Relaxed structures from a DFT study of Si on Nb's site at the 1/2⟨111⟩ edge dislocation in Nb (Im-3m)

They can include metastable forms and reference structures, such as a clean host or a free molecule. Learned potentials proposed many of the starting structures, and made any amorphous part.

The defect in the dipole's cell (Nb413Si), relaxed in PBEsol with the first 233 atoms held:
414
Lattice="32.6508 0 0 0.5205 27.8185 -2.6723 0 0 8.0168" pbc="T T T"
Nb 3.41 17.716 -1.375
Nb 6.192 17.789 -1.361
Nb 11.879 22.409 -1.353
Nb 14.924 26.809 -1.356
Nb 11.954 26.943 -1.353
Nb 9.033 27.004 -1.351
Nb 14.547 17.658 -1.321
Nb 8.995 17.804 -1.336
Nb 11.789 17.762 -1.32
Nb 6.155 22.422 -1.344
Nb 9.017 22.437 -1.348
Nb 3.171 26.859 -1.346
Nb 6.121 26.969 -1.348
Nb 3.302 5.685 -0.053
Nb 6.39 5.885 -0.086
Nb 15.481 1.141 0.003
Nb 3.584 1.307 -0.032
Nb 12.477 1.31 0.004
Nb 6.557 1.438 -0.029
Nb 9.505 1.443 -0.002
Nb 21.5 5.403 -0.008
Nb 27.224 5.407 -0.016
Nb 18.624 5.462 0.002
Nb 30.104 5.469 -0.021
Nb 0.351 5.561 -0.037
Nb 15.724 5.557 0.021
Nb 12.765 5.692 0.037
Nb 21.573 10.046 -0.038
Nb 24.371 10.016 -0.019
Nb 27.172 10.042 0.006
Nb 18.805 10.137 -0.041
Nb 29.946 10.129 0.016
Nb 16.091 10.279 -0.03
Nb 32.67 10.267 0.012
Nb 2.693 10.448 0
Nb 13.425 10.468 -0.014
Nb 5.356 10.669 -0.003
Nb 10.761 10.688 -0.009
Nb 8.059 10.792 -0.005
Nb 2.559 15.285 -0.034
Nb 13.566 15.306 0.016
Nb 5.293 15.411 -0.029
Nb 10.831 15.423 0.014
Nb 8.061 15.461 -0.008
Nb 5.227 20.105 -0.019
Nb 8.063 20.132 -0.009
Nb 10.899 20.116 -0.001
Nb 13.72 20.061 -0.001
Nb 13.863 24.626 -0.031
Nb 5.172 24.683 -0.001
Nb 8.065 24.728 -0.011
Nb 10.952 24.707 -0.021
Nb 9.659 5.895 0.06
Nb 4.67 8.166 1.25
Nb 7.227 8.385 1.241
Nb 17.57 3.249 1.349
Nb 32.135 3.3 1.299
Nb 2.482 3.455 1.286
Nb 5.515 3.633 1.29
Nb 8.533 3.694 1.328
Nb 20.587 7.726 1.312
Nb 23.418 7.691 1.316
Nb 26.255 7.699 1.328
Nb 29.085 7.746 1.334
Nb 17.778 7.8 1.318
Nb 31.895 7.833 1.331
Nb 15.009 7.916 1.344
Nb 2.006 7.959 1.305
Nb 17.977 12.588 1.302
Nb 1.711 12.812 1.332
Nb 15.299 12.77 1.318
Nb 4.395 12.996 1.317
Nb 12.624 12.958 1.338
Nb 7.131 13.103 1.322
Nb 9.905 13.091 1.343
Nb 4.333 17.747 1.3
Nb 7.125 17.8 1.319
Nb 9.928 17.796 1.343
Nb 4.239 22.39 1.33
Nb 7.11 22.431 1.327
Nb 9.97 22.432 1.323
Nb 12.837 22.391 1.317
Nb 4.16 26.903 1.324
Nb 12.938 26.906 1.319
Nb 7.095 26.991 1.324
Nb 10.002 26.994 1.32
Nb 14.587 3.4 1.363
Nb 11.556 3.588 1.361
Nb 12.324 8.103 1.392
Nb 9.76 8.363 1.449
Nb 12.713 17.734 1.354
Nb 1.583 1.199 2.643
Nb 4.579 1.356 2.639
Nb 7.54 1.46 2.65
Nb 31.067 5.497 2.647
Nb 1.327 5.598 2.631
Nb 4.307 5.744 2.611
Nb 7.445 5.911 2.619
Nb 22.504 10.029 2.639
Nb 19.723 10.1 2.63
Nb 16.988 10.227 2.637
Nb 3.465 15.334 2.638
Nb 6.213 15.436 2.649
Nb 11.918 24.685 2.648
Nb 13.477 1.254 2.675
Nb 10.491 1.409 2.674
Nb 19.585 5.438 2.669
Nb 22.454 5.392 2.662
Nb 28.182 5.424 2.655
Nb 16.697 5.521 2.687
Nb 13.761 5.641 2.702
Nb 10.708 5.841 2.738
Nb 25.306 10.019 2.662
Nb 28.101 10.064 2.683
Nb 30.86 10.171 2.688
Nb 0.913 10.322 2.68
Nb 14.311 10.4 2.653
Nb 3.578 10.52 2.668
Nb 11.655 10.622 2.663
Nb 6.257 10.727 2.669
Nb 8.96 10.781 2.669
Nb 14.467 15.253 2.684
Nb 11.748 15.392 2.689
Nb 8.987 15.458 2.673
Nb 6.172 20.118 2.656
Nb 9.008 20.131 2.667
Nb 11.842 20.102 2.672
Nb 6.139 24.705 2.668
Nb 9.026 24.729 2.659
Nb 5.519 8.267 3.889
Nb 0.478 3.348 3.967
Nb 15.587 3.345 4.031
Nb 3.492 3.516 3.958
Nb 12.568 3.525 4.036
Nb 6.523 3.672 3.973
Nb 9.539 3.677 4.014
Nb 21.529 7.71 3.985
Nb 24.364 7.689 3.992
Nb 27.2 7.711 4.003
Nb 18.711 7.77 3.987
Nb 30.025 7.771 4.008
Nb 0.172 7.871 3.996
Nb 15.926 7.873 4.006
Nb 2.905 8.016 3.965
Nb 13.208 8.029 4.043
Nb 8.07 8.384 3.988
Nb 18.876 12.534 3.97
Nb 16.19 12.708 3.986
Nb 32.579 12.689 4.011
Nb 2.602 12.876 4
Nb 13.518 12.897 4.004
Nb 5.299 13.046 3.986
Nb 8.057 13.111 4.001
Nb 10.819 13.059 4.019
Nb 13.632 17.699 4.026
Nb 5.261 17.772 3.977
Nb 8.06 17.805 4
Nb 10.86 17.782 4.021
Nb 5.198 22.408 4.001
Nb 8.063 22.436 3.999
Nb 10.923 22.423 3.994
Nb 13.797 22.369 3.985
Nb 5.144 26.94 3.997
Nb 13.928 26.86 3.991
Nb 8.065 27.003 3.995
Nb 10.976 26.972 3.992
Nb 10.613 8.295 4.126
Nb 14.479 1.197 5.348
Nb 2.585 1.254 5.315
Nb 5.571 1.402 5.312
Nb 11.483 1.362 5.349
Nb 8.523 1.462 5.334
Nb 20.543 5.418 5.339
Nb 23.407 5.386 5.333
Nb 26.268 5.395 5.329
Nb 29.142 5.445 5.326
Nb 32.032 5.528 5.313
Nb 2.31 5.639 5.299
Nb 5.342 5.82 5.266
Nb 23.437 10.02 5.318
Nb 26.24 10.027 5.343
Nb 20.645 10.069 5.304
Nb 17.893 10.18 5.306
Nb 15.199 10.337 5.321
Nb 1.804 10.383 5.349
Nb 12.541 10.544 5.335
Nb 4.464 10.599 5.34
Nb 9.86 10.743 5.339
Nb 7.158 10.771 5.339
Nb 4.376 15.377 5.312
Nb 7.136 15.454 5.328
Nb 4.285 20.088 5.324
Nb 7.117 20.128 5.332
Nb 9.954 20.126 5.343
Nb 12.782 20.083 5.344
Nb 4.203 24.656 5.346
Nb 7.102 24.72 5.337
Nb 9.988 24.722 5.328
Nb 12.888 24.658 5.317
Nb 17.661 5.49 5.352
Nb 14.746 5.596 5.37
Nb 11.752 5.76 5.393
Nb 8.58 5.912 5.356
Nb 29.026 10.093 5.359
Nb 31.768 10.217 5.36
Nb 15.363 15.196 5.351
Nb 9.91 15.445 5.353
Nb 12.66 15.353 5.362
Nb 1.477 3.4 6.634
Nb 4.504 3.579 6.631
Nb 3.794 8.084 6.621
Nb 6.368 8.347 6.551
Nb 16.581 3.294 6.699
Nb 13.58 3.459 6.709
Nb 10.547 3.64 6.699
Nb 7.53 3.692 6.659
Nb 19.647 7.746 6.658
Nb 22.473 7.699 6.658
Nb 25.31 7.691 6.669
Nb 28.143 7.726 6.677
Nb 16.848 7.834 6.669
Nb 30.961 7.8 6.679
Nb 1.093 7.912 6.66
Nb 14.101 7.968 6.701
Nb 8.903 8.386 6.742
Nb 17.082 12.647 6.652
Nb 0.82 12.751 6.68
Nb 14.409 12.833 6.669
Nb 3.497 12.938 6.667
Nb 11.725 13.014 6.689
Nb 6.211 13.083 6.66
Nb 8.982 13.107 6.681
Nb 11.458 8.194 6.768
Nb 27.959 17.209 -1.35
Nb 30.633 17.413 -1.356
Nb 0.671 17.581 -1.372
Nb 20.668 22.07 -1.398
Nb 17.671 22.242 -1.377
Nb 14.758 22.345 -1.364
Nb 23.902 26.363 -1.366
Nb 26.859 26.426 -1.373
Nb 20.936 26.468 -1.373
Nb 17.935 26.64 -1.366
Nb 22.584 17.105 -1.34
Nb 25.264 17.111 -1.333
Nb 19.903 17.292 -1.34
Nb 17.24 17.498 -1.33
Nb 23.869 21.964 -1.332
Nb 30.117 22.162 -1.316
Nb 33.047 22.28 -1.334
Nb 3.279 22.368 -1.342
Nb 29.828 26.55 -1.342
Nb 32.827 26.711 -1.341
Nb 27.068 21.969 -1.228
Nb 21.818 19.533 -0.119
Nb 19.852 24.303 -0.054
Nb 24.348 0.818 -0.022
Nb 21.445 0.852 -0.01
Nb 27.264 0.866 -0.027
Nb 18.489 0.972 -0.005
Nb 30.23 0.991 -0.025
Nb 0.582 1.147 -0.029
Nb 24.359 5.384 -0.015
Nb 24.385 14.747 -0.008
Nb 21.634 14.778 -0.022
Nb 27.125 14.785 -0.004
Nb 18.932 14.942 -0.014
Nb 29.827 14.926 -0.01
Nb 16.254 15.131 0.001
Nb 32.512 15.108 -0.024
Nb 24.37 19.605 0.03
Nb 19.221 19.808 -0.042
Nb 29.552 19.773 0.029
Nb 32.27 19.928 -0.009
Nb 2.408 20.036 -0.025
Nb 16.504 19.961 -0.012
Nb 22.882 24.165 -0.043
Nb 25.905 24.184 -0.035
Nb 28.931 24.289 0.006
Nb 16.827 24.497 -0.047
Nb 31.936 24.458 0.012
Nb 2.249 24.593 0.004
Nb 26.955 19.547 0.144
Si 25.368 21.928 1.219
Nb 20.501 3.141 1.34
Nb 23.393 3.097 1.327
Nb 26.279 3.112 1.313
Nb 29.187 3.184 1.305
Nb 20.698 12.444 1.299
Nb 23.456 12.377 1.316
Nb 26.219 12.39 1.332
Nb 28.967 12.476 1.343
Nb 31.679 12.631 1.342
Nb 23.486 17.109 1.328
Nb 20.784 17.205 1.336
Nb 26.167 17.154 1.335
Nb 28.853 17.276 1.322
Nb 18.124 17.434 1.338
Nb 31.53 17.471 1.312
Nb 1.578 17.627 1.296
Nb 21.662 21.972 1.258
Nb 18.642 22.192 1.284
Nb 1.359 22.312 1.337
Nb 15.72 22.316 1.303
Nb 24.878 26.336 1.319
Nb 21.946 26.394 1.308
Nb 27.826 26.434 1.325
Nb 18.948 26.574 1.305
Nb 30.822 26.604 1.333
Nb 1.177 26.765 1.329
Nb 15.93 26.755 1.313
Nb 15.45 17.608 1.35
Nb 28.185 22.029 1.381
Nb 31.122 22.206 1.356
Nb 25.325 0.826 2.649
Nb 31.229 1.044 2.649
Nb 0.757 15.168 2.645
Nb 22.632 19.426 2.565
Nb 20.097 19.73 2.613
Nb 3.344 20.065 2.649
Nb 23.916 24.036 2.602
Nb 26.89 24.136 2.647
Nb 20.872 24.225 2.615
Nb 17.828 24.438 2.621
Nb 14.845 24.589 2.637
Nb 22.418 0.828 2.664
Nb 19.479 0.924 2.668
Nb 28.254 0.908 2.651
Nb 16.488 1.082 2.673
Nb 25.314 5.389 2.657
Nb 25.298 14.749 2.664
Nb 22.547 14.752 2.656
Nb 28.03 14.823 2.67
Nb 19.824 14.874 2.653
Nb 30.722 14.986 2.658
Nb 17.145 15.07 2.669
Nb 25.179 19.631 2.699
Nb 30.443 19.839 2.689
Nb 17.415 19.916 2.651
Nb 0.541 19.964 2.659
Nb 14.649 20.034 2.67
Nb 29.918 24.341 2.69
Nb 32.929 24.51 2.684
Nb 3.229 24.627 2.674
Nb 27.795 19.599 2.774
Nb 22.674 21.917 3.935
Nb 21.468 3.115 4.007
Nb 24.355 3.09 3.992
Nb 27.244 3.13 3.983
Nb 18.556 3.202 4.017
Nb 30.162 3.217 3.978
Nb 21.613 12.409 3.975
Nb 24.377 12.37 3.994
Nb 27.138 12.409 4.009
Nb 29.877 12.519 4.017
Nb 21.689 17.145 4.011
Nb 24.384 17.086 4.003
Nb 27.061 17.158 3.994
Nb 29.741 17.345 3.997
Nb 19.012 17.365 4.01
Nb 32.423 17.527 3.979
Nb 16.348 17.556 4.019
Nb 2.49 17.675 3.969
Nb 26.029 21.924 4.032
Nb 19.638 22.14 3.952
Nb 29.124 22.098 4.046
Nb 32.074 22.247 4.022
Nb 2.319 22.341 4.005
Nb 16.692 22.279 3.973
Nb 25.848 26.346 3.98
Nb 22.912 26.377 3.98
Nb 19.943 26.517 3.973
Nb 28.821 26.486 4.001
Nb 16.932 26.697 3.981
Nb 31.826 26.657 4.005
Nb 2.176 26.813 3.999
Nb 23.385 0.806 5.33
Nb 26.29 0.832 5.318
Nb 20.464 0.879 5.336
Nb 29.234 0.941 5.322
Nb 17.489 1.025 5.342
Nb 32.228 1.093 5.319
Nb 23.465 14.735 5.334
Nb 20.727 14.822 5.32
Nb 26.212 14.759 5.336
Nb 28.932 14.863 5.34
Nb 18.037 15.007 5.337
Nb 31.617 15.049 5.324
Nb 1.655 15.228 5.314
Nb 23.539 19.494 5.279
Nb 20.966 19.643 5.255
Nb 18.324 19.866 5.316
Nb 31.349 19.885 5.347
Nb 1.473 20.004 5.322
Nb 15.581 20 5.339
Nb 24.888 24.105 5.303
Nb 21.892 24.176 5.288
Nb 27.892 24.204 5.349
Nb 18.839 24.376 5.292
Nb 15.834 24.544 5.305
Nb 28.646 19.711 5.401
Nb 30.933 24.403 5.36
Nb 1.269 24.552 5.35
Nb 26.067 19.493 5.451
Nb 31.146 3.256 6.646
Nb 19.786 12.484 6.642
Nb 22.428 3.101 6.674
Nb 25.314 3.094 6.659
Nb 19.528 3.172 6.688
Nb 28.213 3.151 6.651
Nb 22.535 12.388 6.653
Nb 25.301 12.374 6.672
Nb 28.054 12.437 6.686
Nb 30.78 12.573 6.688

The defect in the dipole's cell (Nb413Si), relaxed in PBEsol with the first 231 atoms held:
414
Lattice="32.6508 0 0 0.5205 27.8185 -2.6723 0 0 8.0168" pbc="T T T"
Nb 0.674 17.587 -1.374
Nb 3.41 17.716 -1.375
Nb 6.192 17.789 -1.361
Nb 23.793 21.912 -1.389
Nb 20.648 22.086 -1.402
Nb 17.668 22.239 -1.383
Nb 14.759 22.342 -1.365
Nb 11.879 22.409 -1.353
Nb 17.927 26.644 -1.361
Nb 14.924 26.809 -1.356
Nb 11.954 26.943 -1.353
Nb 9.033 27.004 -1.351
Nb 17.246 17.505 -1.334
Nb 14.547 17.658 -1.321
Nb 8.995 17.804 -1.336
Nb 11.789 17.762 -1.32
Nb 27.051 21.976 -1.275
Nb 30.101 22.166 -1.311
Nb 33.038 22.281 -1.326
Nb 3.279 22.367 -1.34
Nb 6.155 22.422 -1.344
Nb 9.017 22.437 -1.348
Nb 3.171 26.859 -1.346
Nb 6.121 26.969 -1.348
Nb 6.39 5.885 -0.086
Nb 21.847 19.557 -0.133
Nb 19.237 19.814 -0.052
Nb 19.835 24.319 -0.05
Nb 15.481 1.141 0.003
Nb 3.584 1.307 -0.032
Nb 12.477 1.31 0.004
Nb 6.557 1.438 -0.029
Nb 9.505 1.443 -0.002
Nb 12.765 5.692 0.037
Nb 13.425 10.468 -0.014
Nb 5.356 10.669 -0.003
Nb 10.761 10.688 -0.009
Nb 8.059 10.792 -0.005
Nb 16.256 15.135 0.001
Nb 2.559 15.285 -0.034
Nb 13.566 15.306 0.016
Nb 5.293 15.411 -0.029
Nb 10.831 15.423 0.014
Nb 8.061 15.461 -0.008
Nb 24.396 19.438 -0.031
Nb 29.54 19.783 0.025
Nb 32.262 19.936 -0.008
Nb 2.405 20.04 -0.023
Nb 16.51 19.962 -0.017
Nb 5.227 20.105 -0.019
Nb 8.063 20.132 -0.009
Nb 10.899 20.116 -0.001
Nb 13.72 20.061 -0.001
Nb 25.882 24.14 0.009
Nb 22.866 24.154 -0.032
Nb 28.912 24.283 0.028
Nb 16.822 24.494 -0.044
Nb 31.93 24.455 0.021
Nb 2.25 24.59 0.007
Nb 13.863 24.626 -0.031
Nb 5.172 24.683 -0.001
Nb 8.065 24.728 -0.011
Nb 10.952 24.707 -0.021
Nb 9.659 5.895 0.06
Nb 26.941 19.523 0.104
Nb 4.67 8.166 1.25
Nb 7.227 8.385 1.241
Nb 5.515 3.633 1.29
Nb 8.533 3.694 1.328
Nb 4.395 12.996 1.317
Nb 12.624 12.958 1.338
Nb 7.131 13.103 1.322
Nb 9.905 13.091 1.343
Nb 18.135 17.444 1.333
Nb 31.532 17.478 1.306
Nb 1.579 17.634 1.296
Nb 15.454 17.611 1.349
Nb 4.333 17.747 1.3
Nb 7.125 17.8 1.319
Nb 9.928 17.796 1.343
Nb 24.929 21.908 1.348
Nb 21.684 22.006 1.252
Nb 18.651 22.197 1.285
Nb 1.353 22.313 1.34
Nb 15.723 22.312 1.301
Nb 4.239 22.39 1.33
Nb 7.11 22.431 1.327
Nb 9.97 22.432 1.323
Nb 12.837 22.391 1.317
Nb 1.178 26.762 1.334
Nb 15.924 26.755 1.314
Nb 4.16 26.903 1.324
Nb 12.938 26.906 1.319
Nb 7.095 26.991 1.324
Nb 10.002 26.994 1.32
Nb 14.587 3.4 1.363
Nb 11.556 3.588 1.361
Nb 12.324 8.103 1.392
Nb 9.76 8.363 1.449
Nb 12.713 17.734 1.354
Nb 28.094 22.053 1.379
Nb 31.087 22.209 1.356
Nb 22.695 19.476 2.53
Nb 4.579 1.356 2.639
Nb 7.54 1.46 2.65
Nb 4.307 5.744 2.611
Nb 7.445 5.911 2.619
Nb 3.465 15.334 2.638
Nb 6.213 15.436 2.649
Nb 20.125 19.745 2.602
Nb 17.428 19.921 2.644
Nb 3.344 20.066 2.65
Nb 20.848 24.253 2.623
Nb 17.82 24.44 2.623
Nb 14.843 24.587 2.638
Nb 11.918 24.685 2.648
Nb 13.477 1.254 2.675
Nb 10.491 1.409 2.674
Nb 13.761 5.641 2.702
Nb 10.708 5.841 2.738
Nb 11.655 10.622 2.663
Nb 6.257 10.727 2.669
Nb 8.96 10.781 2.669
Nb 14.467 15.253 2.684
Nb 11.748 15.392 2.689
Nb 8.987 15.458 2.673
Nb 25.23 19.433 2.723
Nb 27.786 19.622 2.747
Nb 30.434 19.843 2.684
Nb 0.537 19.975 2.656
Nb 14.654 20.033 2.669
Nb 6.172 20.118 2.656
Nb 9.008 20.131 2.667
Nb 11.842 20.102 2.672
Nb 23.873 24.131 2.653
Nb 26.89 24.174 2.693
Nb 29.923 24.346 2.7
Nb 32.925 24.504 2.688
Nb 3.228 24.626 2.676
Nb 6.139 24.705 2.668
Nb 9.026 24.729 2.659
Nb 5.519 8.267 3.889
Nb 22.733 21.94 3.919
Nb 3.492 3.516 3.958
Nb 12.568 3.525 4.036
Nb 6.523 3.672 3.973
Nb 9.539 3.677 4.014
Nb 13.208 8.029 4.043
Nb 8.07 8.384 3.988
Nb 13.518 12.897 4.004
Nb 5.299 13.046 3.986
Nb 8.057 13.111 4.001
Nb 10.819 13.059 4.019
Nb 19.022 17.378 4
Nb 32.425 17.535 3.974
Nb 16.354 17.561 4.016
Nb 2.492 17.678 3.969
Nb 13.632 17.699 4.026
Nb 5.261 17.772 3.977
Nb 8.06 17.805 4
Nb 10.86 17.782 4.021
Nb 19.643 22.148 3.95
Nb 29.106 22.117 4.04
Nb 32.066 22.247 4.025
Nb 2.317 22.342 4.008
Nb 16.693 22.278 3.967
Nb 5.198 22.408 4.001
Nb 8.063 22.436 3.999
Nb 10.923 22.423 3.994
Nb 13.797 22.369 3.985
Nb 16.925 26.699 3.984
Nb 2.176 26.812 4.002
Nb 5.144 26.94 3.997
Nb 13.928 26.86 3.991
Nb 8.065 27.003 3.995
Nb 10.976 26.972 3.992
Nb 10.613 8.295 4.126
Nb 26.003 21.923 4.066
Nb 23.555 19.439 5.239
Nb 20.999 19.66 5.246
Nb 14.479 1.197 5.348
Nb 2.585 1.254 5.315
Nb 5.571 1.402 5.312
Nb 11.483 1.362 5.349
Nb 8.523 1.462 5.334
Nb 5.342 5.82 5.266
Nb 12.541 10.544 5.335
Nb 4.464 10.599 5.34
Nb 9.86 10.743 5.339
Nb 7.158 10.771 5.339
Nb 1.658 15.23 5.313
Nb 4.376 15.377 5.312
Nb 7.136 15.454 5.328
Nb 18.34 19.873 5.304
Nb 31.343 19.893 5.346
Nb 1.47 20.009 5.324
Nb 15.585 20 5.336
Nb 4.285 20.088 5.324
Nb 7.117 20.128 5.332
Nb 9.954 20.126 5.343
Nb 12.782 20.083 5.344
Nb 24.876 24.126 5.34
Nb 21.859 24.197 5.301
Nb 18.825 24.383 5.294
Nb 15.83 24.543 5.306
Nb 4.203 24.656 5.346
Nb 7.102 24.72 5.337
Nb 9.988 24.722 5.328
Nb 12.888 24.658 5.317
Nb 11.752 5.76 5.393
Nb 8.58 5.912 5.356
Nb 15.363 15.196 5.351
Nb 9.91 15.445 5.353
Nb 12.66 15.353 5.362
Nb 26.088 19.455 5.444
Nb 28.654 19.71 5.388
Nb 27.899 24.223 5.37
Nb 30.93 24.403 5.37
Nb 1.266 24.55 5.356
Nb 4.504 3.579 6.631
Nb 6.368 8.347 6.551
Nb 13.58 3.459 6.709
Nb 10.547 3.64 6.699
Nb 7.53 3.692 6.659
Nb 8.903 8.386 6.742
Nb 14.409 12.833 6.669
Nb 3.497 12.938 6.667
Nb 11.725 13.014 6.689
Nb 6.211 13.083 6.66
Nb 8.982 13.107 6.681
Nb 11.458 8.194 6.768
Nb 25.285 17.036 -1.354
Nb 22.583 17.093 -1.351
Nb 27.982 17.195 -1.358
Nb 30.641 17.413 -1.363
Nb 20.928 26.479 -1.36
Nb 19.908 17.301 -1.349
Nb 23.89 26.365 -1.348
Nb 26.841 26.406 -1.329
Nb 29.822 26.552 -1.332
Nb 32.827 26.712 -1.336
Nb 3.3 5.685 -0.05
Nb 24.354 0.819 -0.006
Nb 21.443 0.863 -0.003
Nb 27.269 0.878 -0.015
Nb 18.485 0.98 -0.002
Nb 30.227 1 -0.019
Nb 0.576 1.15 -0.028
Nb 21.514 5.413 -0.02
Nb 24.371 5.401 -0.024
Nb 18.633 5.465 -0.004
Nb 27.182 5.455 -0.029
Nb 30.072 5.491 -0.017
Nb 0.342 5.561 -0.03
Nb 15.729 5.555 0.018
Nb 21.578 10.045 -0.047
Nb 24.371 10.001 -0.031
Nb 27.145 10.013 -0.003
Nb 18.807 10.134 -0.049
Nb 29.927 10.118 0.024
Nb 16.091 10.278 -0.033
Nb 32.667 10.265 0.021
Nb 2.693 10.446 0.002
Nb 24.377 14.705 -0.019
Nb 21.621 14.771 -0.032
Nb 27.139 14.752 -0.006
Nb 18.927 14.945 -0.017
Nb 29.841 14.92 -0.016
Nb 32.516 15.107 -0.025
Nb 23.392 3.083 1.342
Nb 26.275 3.132 1.308
Nb 20.512 3.152 1.34
Nb 29.179 3.194 1.308
Nb 17.579 3.251 1.349
Nb 32.125 3.306 1.3
Nb 2.476 3.456 1.287
Nb 20.614 7.729 1.288
Nb 23.447 7.701 1.25
Nb 26.236 7.708 1.33
Nb 17.783 7.798 1.312
Nb 29.069 7.753 1.346
Nb 31.888 7.835 1.342
Nb 15.01 7.914 1.342
Nb 2.004 7.958 1.309
Nb 20.694 12.436 1.295
Nb 23.443 12.378 1.323
Nb 26.214 12.357 1.324
Nb 28.972 12.464 1.345
Nb 17.98 12.585 1.299
Nb 31.679 12.623 1.344
Nb 1.708 12.81 1.334
Nb 15.3 12.769 1.318
Nb 23.482 17.046 1.318
Nb 26.184 17.076 1.315
Nb 20.791 17.225 1.322
Nb 28.868 17.272 1.315
Nb 21.92 26.43 1.314
Nb 24.873 26.357 1.334
Nb 27.832 26.45 1.344
Nb 18.931 26.588 1.312
Nb 30.824 26.604 1.34
Nb 1.581 1.201 2.643
Nb 1.322 5.599 2.635
Nb 22.529 10.011 2.631
Nb 19.733 10.094 2.623
Nb 16.99 10.225 2.632
Nb 22.534 14.735 2.645
Nb 0.759 15.17 2.644
Nb 22.42 0.839 2.671
Nb 25.323 0.823 2.663
Nb 19.479 0.934 2.67
Nb 28.247 0.909 2.656
Nb 31.226 1.045 2.65
Nb 16.485 1.086 2.674
Nb 19.604 5.444 2.663
Nb 22.489 5.415 2.652
Nb 25.314 5.4 2.658
Nb 28.148 5.448 2.665
Nb 16.702 5.521 2.682
Nb 31.048 5.505 2.652
Nb 25.305 10.014 2.663
Nb 28.076 10.047 2.693
Nb 30.849 10.166 2.697
Nb 0.911 10.319 2.686
Nb 14.312 10.399 2.652
Nb 3.577 10.52 2.669
Nb 25.303 14.71 2.66
Nb 28.045 14.803 2.664
Nb 19.822 14.88 2.65
Nb 30.732 14.983 2.653
Nb 17.148 15.072 2.667
Nb 21.478 3.129 4.009
Nb 24.365 3.112 4.006
Nb 27.252 3.118 3.972
Nb 18.562 3.214 4.017
Nb 30.153 3.225 3.978
Nb 15.593 3.346 4.03
Nb 0.469 3.351 3.967
Nb 21.544 7.715 3.975
Nb 24.382 7.696 3.99
Nb 18.719 7.77 3.975
Nb 29.997 7.774 4.033
Nb 0.166 7.869 4.001
Nb 15.929 7.872 4.001
Nb 2.904 8.014 3.968
Nb 24.382 12.339 3.999
Nb 21.608 12.4 3.971
Nb 27.148 12.411 3.998
Nb 18.88 12.528 3.968
Nb 29.879 12.513 4.019
Nb 16.193 12.706 3.983
Nb 32.575 12.686 4.014
Nb 2.602 12.875 4
Nb 24.383 17.028 3.99
Nb 27.087 17.127 3.985
Nb 21.683 17.152 3.996
Nb 29.754 17.348 3.985
Nb 22.907 26.39 3.989
Nb 25.855 26.376 4.013
Nb 19.934 26.535 3.983
Nb 28.824 26.5 4.016
Nb 31.823 26.661 4.012
Nb 27.169 7.719 4.071
Nb 23.388 0.827 5.341
Nb 26.295 0.845 5.331
Nb 20.465 0.898 5.344
Nb 29.237 0.95 5.33
Nb 17.489 1.034 5.345
Nb 32.227 1.096 5.319
Nb 20.574 5.437 5.333
Nb 23.447 5.43 5.344
Nb 26.258 5.409 5.339
Nb 17.671 5.489 5.345
Nb 29.126 5.456 5.338
Nb 32.023 5.532 5.318
Nb 2.306 5.638 5.301
Nb 23.465 9.986 5.331
Nb 20.664 10.057 5.297
Nb 17.896 10.178 5.297
Nb 15.199 10.336 5.318
Nb 23.454 14.71 5.322
Nb 26.226 14.725 5.338
Nb 20.72 14.822 5.318
Nb 28.946 14.858 5.335
Nb 18.038 15.008 5.334
Nb 31.626 15.048 5.323
Nb 14.748 5.596 5.367
Nb 26.236 10.011 5.359
Nb 29.018 10.093 5.369
Nb 31.767 10.214 5.368
Nb 1.804 10.381 5.352
Nb 31.133 3.265 6.65
Nb 1.471 3.401 6.634
Nb 19.631 7.749 6.645
Nb 22.494 7.704 6.646
Nb 3.795 8.082 6.623
Nb 19.785 12.476 6.637
Nb 22.45 3.128 6.678
Nb 25.318 3.108 6.666
Nb 19.542 3.181 6.685
Nb 28.198 3.179 6.655
Nb 16.587 3.295 6.697
Si 25.308 7.692 6.668
Nb 28.12 7.734 6.692
Nb 16.851 7.832 6.663
Nb 30.977 7.804 6.691
Nb 1.091 7.91 6.665
Nb 14.101 7.966 6.699
Nb 25.298 12.35 6.67
Nb 22.537 12.362 6.651
Nb 28.05 12.411 6.684
Nb 17.084 12.645 6.65
Nb 30.781 12.563 6.692
Nb 0.818 12.748 6.682
